Relaxed crystal structures

ErClF2 (P42/mnm), relaxed in r2SCAN:
{"group": "P4_2/mnm", "cell": {"a": 5.465, "c": 11.091}, "sites": [["Er", "4e", 0, 0, 0.1823], ["Cl", "4f", 0.2224, 0.2224, 0], ["F", "8j", 0.2253, 0.2253, 0.2931]]}

Ba2ClF3 (P-3m1), relaxed in r2SCAN:
{"group": "P-3m1", "cell": {"a": 4.439, "c": 7.325}, "sites": [["Ba", "2d", "1/3", "2/3", 0.2975], ["Cl", "1a", 0, 0, 0], ["F", "2d", "1/3", "2/3", 0.6669], ["F", "1b", 0, 0, 0.5]]}

Ba3ClF5 (R3m), relaxed in r2SCAN:
{"group": "R3m", "cell": {"a": 4.427, "c": 33.208}, "sites": [["Ba", "3a", 0, 0, 0], ["Ba", "3a", 0, 0, 0.7576], ["Ba", "3a", 0, 0, 0.5348], ["Cl", "3a", 0, 0, 0.2588], ["F", "3a", 0, 0, 0.6668], ["F", "3a", 0, 0, 0.3703], ["F", "3a", 0, 0, 0.0793], ["F", "3a", 0, 0, 0.4615], ["F", "3a", 0, 0, 0.8494]]}

Ba3ClF5 (P4/mmm), relaxed in r2SCAN:
{"group": "P4/mmm", "cell": {"a": 4.494, "c": 9.538}, "sites": [["Ba", "1a", 0, 0, 0], ["Ba", "2h", 0.5, 0.5, 0.2836], ["Cl", "1b", 0, 0, 0.5], ["F", "4i", 0, 0.5, 0.1758], ["F", "1c", 0.5, 0.5, 0]]}

Ra3ClF5 (R3m), relaxed in r2SCAN:
{"group": "R3m", "cell": {"a": 4.573, "c": 34.085}, "sites": [["Ra", "3a", 0, 0, 0], ["Ra", "3a", 0, 0, 0.7577], ["Ra", "3a", 0, 0, 0.5355], ["Cl", "3a", 0, 0, 0.2593], ["F", "3a", 0, 0, 0.6687], ["F", "3a", 0, 0, 0.3704], ["F", "3a", 0, 0, 0.0791], ["F", "3a", 0, 0, 0.4617], ["F", "3a", 0, 0, 0.85]]}

Ba5Cl2F8 (R3m), relaxed in r2SCAN:
{"group": "R3m", "cell": {"a": 4.434, "c": 55.364}, "sites": [["Ba", "3a", 0, 0, 0], ["Ba", "3a", 0, 0, 0.7204], ["Ba", "3a", 0, 0, 0.4551], ["Ba", "3a", 0, 0, 0.867], ["Ba", "3a", 0, 0, 0.5875], ["Cl", "3a", 0, 0, 0.1581], ["Cl", "3a", 0, 0, 0.2911], ["F", "3a", 0, 0, 0.6698], ["F", "3a", 0, 0, 0.3569], ["F", "3a", 0, 0, 0.0482], ["F", "3a", 0, 0, 0.4118], ["F", "3a", 0, 0, 0.78], ["F", "3a", 0, 0, 0.5363], ["F", "3a", 0, 0, 0.2249], ["F", "3a", 0, 0, 0.9145]]}

Pb3Cl2F4 (I4/mmm), relaxed in LDA:
{"group": "I4/mmm", "cell": {"a": 4.045, "c": 19.926}, "sites": [["Pb", "2a", 0, 0, 0], ["Pb", "4e", 0, 0, 0.3524], ["Cl", "4e", 0, 0, 0.1982], ["F", "8g", 0, 0.5, 0.0737]]}

Ra5Cl2F8 (R3m), relaxed in r2SCAN:
{"group": "R3m", "cell": {"a": 4.575, "c": 56.853}, "sites": [["Ra", "3a", 0, 0, 0], ["Ra", "3a", 0, 0, 0.7209], ["Ra", "3a", 0, 0, 0.4558], ["Ra", "3a", 0, 0, 0.8671], ["Ra", "3a", 0, 0, 0.5879], ["Cl", "3a", 0, 0, 0.1585], ["Cl", "3a", 0, 0, 0.2912], ["F", "3a", 0, 0, 0.6704], ["F", "3a", 0, 0, 0.3571], ["F", "3a", 0, 0, 0.0482], ["F", "3a", 0, 0, 0.4121], ["F", "3a", 0, 0, 0.7806], ["F", "3a", 0, 0, 0.5369], ["F", "3a", 0, 0, 0.2251], ["F", "3a", 0, 0, 0.9146]]}

Ra5Cl2F8 (I4/mmm), relaxed in r2SCAN:
{"group": "I4/mmm", "cell": {"a": 4.525, "c": 34.087}, "sites": [["Ra", "2a", 0, 0, 0], ["Ra", "4e", 0, 0, 0.4062], ["Ra", "4e", 0, 0, 0.1858], ["Cl", "4e", 0, 0, 0.2829], ["F", "8g", 0, 0.5, 0.047], ["F", "8g", 0, 0.5, 0.1401]]}

Ra5Cl2F8 (P3m1), relaxed in r2SCAN:
{"group": "P3m1", "cell": {"a": 4.566, "c": 18.287}, "sites": [["Ra", "1b", "1/3", "2/3", 0], ["Ra", "1c", "2/3", "1/3", 0.1682], ["Ra", "1b", "1/3", "2/3", 0.3363], ["Ra", "1c", "2/3", "1/3", 0.5802], ["Ra", "1b", "1/3", "2/3", 0.7484], ["Cl", "1a", 0, 0, 0.4585], ["Cl", "1a", 0, 0, 0.8743], ["F", "1c", "2/3", "1/3", 0.0141], ["F", "1a", 0, 0, 0.0794], ["F", "1b", "1/3", "2/3", 0.1675], ["F", "1a", 0, 0, 0.2566], ["F", "1c", "2/3", "1/3", 0.3237], ["F", "1b", "1/3", "2/3", 0.5966], ["F", "1a", 0, 0, 0.6644], ["F", "1c", "2/3", "1/3", 0.7314]]}

Ra5Cl2F8 (R3m), relaxed in r2SCAN:
{"group": "R3m", "cell": {"a": 4.562, "c": 55.696}, "sites": [["Ra", "3a", 0, 0, 0], ["Ra", "3a", 0, 0, 0.7232], ["Ra", "3a", 0, 0, 0.1122], ["Ra", "3a", 0, 0, 0.8591], ["Ra", "3a", 0, 0, 0.2479], ["Cl", "3a", 0, 0, 0.4847], ["Cl", "3a", 0, 0, 0.6207], ["F", "3a", 0, 0, 0.6752], ["F", "3a", 0, 0, 0.357], ["F", "3a", 0, 0, 0.0539], ["F", "3a", 0, 0, 0.4181], ["F", "3a", 0, 0, 0.7744], ["F", "3a", 0, 0, 0.1973], ["F", "3a", 0, 0, 0.5527], ["F", "3a", 0, 0, 0.9085]]}
